Relaxed structures from a DFT study of CH3C(N)NC(CH2)CHO adsorbed on Cu(111)

They can include metastable forms and reference structures, such as a clean host or a free molecule. Learned potentials proposed many of the starting structures, and made any amorphous part.

A slab (C5Cu64H6N2O), relaxed in rev-vdW-DF2 with the first 32 atoms held:
78
Lattice="10.2041 0 0 -5.102 8.837 0 0 0 25" pbc="T T F"
Cu 1.276 0.736 6
Cu 3.826 0.736 6
Cu 6.378 0.736 6
Cu 8.929 0.736 6
Cu 0 2.946 6
Cu 2.551 2.946 6
Cu 5.102 2.946 6
Cu 7.653 2.946 6
Cu -1.276 5.155 6
Cu 1.275 5.155 6
Cu 3.826 5.155 6
Cu 6.378 5.155 6
Cu -2.551 7.364 6
Cu 0 7.364 6
Cu 2.551 7.364 6
Cu 5.102 7.364 6
Cu 0 0 8.083
Cu 2.551 0 8.083
Cu 5.102 0 8.083
Cu 7.653 0 8.083
Cu -1.276 2.209 8.083
Cu 1.275 2.209 8.083
Cu 3.826 2.209 8.083
Cu 6.378 2.209 8.083
Cu -2.551 4.418 8.083
Cu 0 4.418 8.083
Cu 2.551 4.418 8.083
Cu 5.102 4.418 8.083
Cu -3.827 6.628 8.083
Cu -1.276 6.628 8.083
Cu 1.276 6.628 8.083
Cu 3.826 6.628 8.083
Cu 7.639 1.481 10.128
Cu 1.25 3.693 10.139
Cu 6.347 3.68 10.134
Cu 2.53 5.896 10.148
Cu 5.07 5.908 10.135
Cu -1.306 8.127 10.126
Cu 1.25 8.126 10.118
Cu -0.006 1.476 10.175
Cu 2.509 1.473 10.165
Cu 5.079 1.528 10.184
Cu -1.302 3.724 10.176
Cu 3.812 3.686 10.165
Cu -2.572 5.918 10.171
Cu -0.047 5.91 10.158
Cu -3.863 8.119 10.191
Cu 3.82 8.102 10.164
Cu 6.381 5.125 12.094
Cu 8.891 0.744 12.199
Cu 3.83 0.79 12.174
Cu 6.361 0.761 12.205
Cu 2.474 2.946 12.176
Cu 7.654 2.913 12.169
Cu -0.031 2.953 12.212
Cu 1.224 5.171 12.184
Cu 3.692 5.182 12.221
Cu -0.004 7.417 12.16
Cu 2.474 7.398 12.191
Cu -2.517 7.45 12.184
Cu -1.29 5.162 12.33
Cu 4.995 7.363 12.259
Cu 1.26 0.75 12.388
Cu 5.072 2.919 12.433
N 4.982 4.539 13.523
N 5.826 6.66 13.978
C 5.678 5.336 14.329
O -1.693 5.645 14.286
C -3.3 7.456 14.338
C 1.591 0.052 14.376
C -1.968 6.895 14.438
H 2.447 0.633 14.734
H 0.634 0.371 14.802
H -1.174 7.588 14.781
H 6.935 4.044 15.49
C 6.166 4.812 15.651
H 5.315 4.343 16.167
H 6.587 5.604 16.281

A slab (C5Cu64H6N2O), relaxed in rev-vdW-DF2 with the first 32 atoms held:
78
Lattice="10.2041 0 0 -5.102 8.837 0 0 0 25" pbc="T T F"
Cu 1.276 0.736 6
Cu 3.826 0.736 6
Cu 6.378 0.736 6
Cu 8.929 0.736 6
Cu 0 2.946 6
Cu 2.551 2.946 6
Cu 5.102 2.946 6
Cu 7.653 2.946 6
Cu -1.276 5.155 6
Cu 1.275 5.155 6
Cu 3.826 5.155 6
Cu 6.378 5.155 6
Cu -2.551 7.364 6
Cu 0 7.364 6
Cu 2.551 7.364 6
Cu 5.102 7.364 6
Cu 0 0 8.083
Cu 2.551 0 8.083
Cu 5.102 0 8.083
Cu 7.653 0 8.083
Cu -1.276 2.209 8.083
Cu 1.275 2.209 8.083
Cu 3.826 2.209 8.083
Cu 6.378 2.209 8.083
Cu -2.551 4.418 8.083
Cu 0 4.418 8.083
Cu 2.551 4.418 8.083
Cu 5.102 4.418 8.083
Cu -3.827 6.628 8.083
Cu -1.276 6.628 8.083
Cu 1.276 6.628 8.083
Cu 3.826 6.628 8.083
Cu -0.022 1.499 10.147
Cu 2.532 1.49 10.134
Cu -1.286 3.693 10.143
Cu -2.574 5.903 10.136
Cu -0.02 5.908 10.137
Cu 2.516 5.896 10.124
Cu 5.065 5.897 10.124
Cu -3.855 8.112 10.139
Cu -1.297 8.115 10.139
Cu 3.796 8.111 10.138
Cu 5.105 1.492 10.216
Cu 7.619 1.484 10.154
Cu 1.214 3.683 10.193
Cu 3.806 3.683 10.162
Cu 6.341 3.689 10.165
Cu 1.249 8.141 10.184
Cu 7.595 3.051 12.149
Cu 1.278 0.731 12.178
Cu 3.777 0.733 12.181
Cu 8.913 0.654 12.152
Cu 2.493 2.952 12.191
Cu -1.302 5.222 12.183
Cu 1.237 5.175 12.205
Cu 3.778 5.185 12.184
Cu 6.334 5.211 12.176
Cu 2.513 7.327 12.192
Cu -2.586 7.381 12.216
Cu -0.045 7.37 12.203
Cu 5.077 7.359 12.183
Cu 5.037 2.987 12.316
Cu 6.347 0.701 12.363
Cu -0.009 3.006 12.416
N 8.808 2.092 13.44
N 6.84 1.183 14.272
C 7.912 1.986 14.428
O 4.715 3.044 14.472
C 5.852 1.087 15.258
C 4.806 2.119 15.286
C 8.12 2.754 15.71
H -1.121 3.273 15.676
H 7.318 3.497 15.843
C 5.731 0.038 16.104
H 4.048 2.023 16.094
H 1.345 8.053 16.087
H 8.096 2.078 16.578
H -0.211 8.817 16.797

A slab (C5Cu64H6N2O), relaxed in rev-vdW-DF2 with the first 32 atoms held:
78
Lattice="10.2041 0 0 -5.102 8.837 0 0 0 25" pbc="T T F"
Cu 1.276 0.736 6
Cu 3.826 0.736 6
Cu 6.378 0.736 6
Cu 8.929 0.736 6
Cu 0 2.946 6
Cu 2.551 2.946 6
Cu 5.102 2.946 6
Cu 7.653 2.946 6
Cu -1.276 5.155 6
Cu 1.275 5.155 6
Cu 3.826 5.155 6
Cu 6.378 5.155 6
Cu -2.551 7.364 6
Cu 0 7.364 6
Cu 2.551 7.364 6
Cu 5.102 7.364 6
Cu 0 0 8.083
Cu 2.551 0 8.083
Cu 5.102 0 8.083
Cu 7.653 0 8.083
Cu -1.276 2.209 8.083
Cu 1.275 2.209 8.083
Cu 3.826 2.209 8.083
Cu 6.378 2.209 8.083
Cu -2.551 4.418 8.083
Cu 0 4.418 8.083
Cu 2.551 4.418 8.083
Cu 5.102 4.418 8.083
Cu -3.827 6.628 8.083
Cu -1.276 6.628 8.083
Cu 1.276 6.628 8.083
Cu 3.826 6.628 8.083
Cu -0.027 1.506 10.122
Cu 2.532 1.489 10.145
Cu 5.07 1.495 10.147
Cu 1.243 3.712 10.129
Cu -2.577 5.903 10.138
Cu 2.528 5.899 10.134
Cu 5.073 5.903 10.146
Cu -3.85 8.12 10.139
Cu 1.241 8.1 10.13
Cu 3.8 8.124 10.133
Cu 7.626 1.516 10.162
Cu -1.319 3.701 10.161
Cu 3.83 3.687 10.184
Cu 6.356 3.672 10.237
Cu -0.027 5.947 10.19
Cu -1.287 8.115 10.162
Cu 6.415 0.731 12.097
Cu 1.218 0.767 12.187
Cu 3.695 0.793 12.201
Cu 8.923 0.759 12.168
Cu -0.009 2.981 12.194
Cu 2.472 2.998 12.197
Cu -1.301 5.217 12.184
Cu 1.243 5.189 12.206
Cu 3.784 5.184 12.218
Cu 6.344 5.215 12.186
Cu -2.626 7.378 12.174
Cu 2.557 7.358 12.169
Cu 5.062 7.404 12.207
Cu 5.014 2.971 12.329
Cu 7.716 3.005 12.387
Cu -0.027 7.349 12.422
N 4.995 0.157 13.477
N 5.61 2.298 14.177
C 5.622 0.937 14.35
C 6.688 3.08 14.527
C 8.029 2.672 14.573
H 8.305 1.623 14.664
C 6.409 4.521 14.795
H -1.43 3.389 14.926
O 5.287 5.003 14.91
H -2.876 5.134 14.97
H 1.973 8.494 15.303
C 6.235 0.313 15.58
H 0.371 8.512 16.051
H 6.581 1.062 16.303

A slab (C5Cu64H6N2O), relaxed in rev-vdW-DF2 with the first 32 atoms held:
78
Lattice="10.2041 0 0 -5.102 8.837 0 0 0 25" pbc="T T F"
Cu 1.276 0.736 6
Cu 3.826 0.736 6
Cu 6.378 0.736 6
Cu 8.929 0.736 6
Cu 0 2.946 6
Cu 2.551 2.946 6
Cu 5.102 2.946 6
Cu 7.653 2.946 6
Cu -1.276 5.155 6
Cu 1.275 5.155 6
Cu 3.826 5.155 6
Cu 6.378 5.155 6
Cu -2.551 7.364 6
Cu 0 7.364 6
Cu 2.551 7.364 6
Cu 5.102 7.364 6
Cu 0 0 8.083
Cu 2.551 0 8.083
Cu 5.102 0 8.083
Cu 7.653 0 8.083
Cu -1.276 2.209 8.083
Cu 1.275 2.209 8.083
Cu 3.826 2.209 8.083
Cu 6.378 2.209 8.083
Cu -2.551 4.418 8.083
Cu 0 4.418 8.083
Cu 2.551 4.418 8.083
Cu 5.102 4.418 8.083
Cu -3.827 6.628 8.083
Cu -1.276 6.628 8.083
Cu 1.276 6.628 8.083
Cu 3.826 6.628 8.083
Cu 2.53 1.501 10.13
Cu 5.072 1.503 10.133
Cu 6.35 3.692 10.13
Cu -2.573 5.907 10.134
Cu -0.022 5.907 10.139
Cu 5.068 5.896 10.139
Cu -3.849 8.12 10.133
Cu -1.3 8.132 10.126
Cu 1.251 8.115 10.139
Cu -0.048 1.484 10.216
Cu 7.653 1.467 10.183
Cu -1.287 3.685 10.173
Cu 1.233 3.678 10.173
Cu 3.797 3.741 10.198
Cu 2.538 5.896 10.152
Cu 3.804 8.127 10.153
Cu 5.172 7.397 12.131
Cu 1.305 0.763 12.177
Cu 3.801 0.765 12.209
Cu 6.298 0.781 12.193
Cu 2.539 2.971 12.2
Cu 5.069 2.976 12.216
Cu 7.594 2.969 12.183
Cu -1.31 5.185 12.202
Cu 1.211 5.156 12.171
Cu 6.385 5.152 12.175
Cu -2.549 7.384 12.185
Cu -0.059 7.391 12.19
Cu 2.419 7.407 12.165
Cu -0.037 2.949 12.321
Cu 8.879 0.751 12.375
Cu 3.804 5.149 12.429
N 3.787 6.839 13.429
N 8.946 0.14 14.335
O -0.17 2.82 14.447
C 3.925 7.631 14.493
C 8.744 1 15.399
C -0.832 2.33 15.363
H 5.025 6.212 15.614
C 4.261 6.978 15.81
H 3.38 6.457 16.213
H -1.007 2.939 16.278
C 7.935 0.779 16.475
H 4.626 7.688 16.562
H 2.231 8.715 16.575
H 7.854 1.533 17.258

A slab (C5Cu64H6N2O), relaxed in rev-vdW-DF2 with the first 32 atoms held:
78
Lattice="10.2041 0 0 -5.102 8.837 0 0 0 25" pbc="T T F"
Cu 1.276 0.736 6
Cu 3.826 0.736 6
Cu 6.378 0.736 6
Cu 8.929 0.736 6
Cu 0 2.946 6
Cu 2.551 2.946 6
Cu 5.102 2.946 6
Cu 7.653 2.946 6
Cu -1.276 5.155 6
Cu 1.275 5.155 6
Cu 3.826 5.155 6
Cu 6.378 5.155 6
Cu -2.551 7.364 6
Cu 0 7.364 6
Cu 2.551 7.364 6
Cu 5.102 7.364 6
Cu 0 0 8.083
Cu 2.551 0 8.083
Cu 5.102 0 8.083
Cu 7.653 0 8.083
Cu -1.276 2.209 8.083
Cu 1.275 2.209 8.083
Cu 3.826 2.209 8.083
Cu 6.378 2.209 8.083
Cu -2.551 4.418 8.083
Cu 0 4.418 8.083
Cu 2.551 4.418 8.083
Cu 5.102 4.418 8.083
Cu -3.827 6.628 8.083
Cu -1.276 6.628 8.083
Cu 1.276 6.628 8.083
Cu 3.826 6.628 8.083
Cu -1.29 3.688 10.141
Cu 1.237 3.697 10.148
Cu 3.797 3.703 10.13
Cu 6.364 3.703 10.133
Cu -0.029 5.906 10.148
Cu 5.075 5.918 10.127
Cu 3.809 8.118 10.126
Cu -0.026 1.51 10.17
Cu 2.544 1.472 10.161
Cu 5.076 1.481 10.17
Cu 7.61 1.473 10.17
Cu -2.566 5.915 10.171
Cu 2.505 5.902 10.161
Cu -3.829 8.102 10.156
Cu -1.296 8.106 10.201
Cu 1.24 8.123 10.163
Cu 1.242 0.746 12.181
Cu 8.9 0.737 12.193
Cu 2.542 2.971 12.169
Cu 5.072 3.031 12.172
Cu 7.596 2.955 12.173
Cu -1.388 5.161 12.19
Cu 3.808 5.189 12.195
Cu 6.309 5.186 12.184
Cu 0.032 7.332 12.217
Cu 2.561 7.395 12.181
Cu 5.066 7.387 12.199
Cu 3.783 0.807 12.265
Cu 6.362 0.81 12.273
Cu -0.029 2.88 12.327
Cu 1.312 5.197 12.255
Cu -2.597 7.372 12.347
N -0.068 4.465 13.42
O 5.043 0.458 13.928
C 0.203 8.038 14.273
C -2.219 7.411 14.392
C -0.829 7.071 14.571
H -2.461 8.464 14.582
C -0.081 4.776 14.748
H 1.202 7.828 14.684
H -2.917 6.712 14.861
N -0.459 5.934 15.219
H 1.344 3.352 15.471
H -0.345 2.851 15.642
C 0.336 3.712 15.725
H 0.323 4.097 16.751
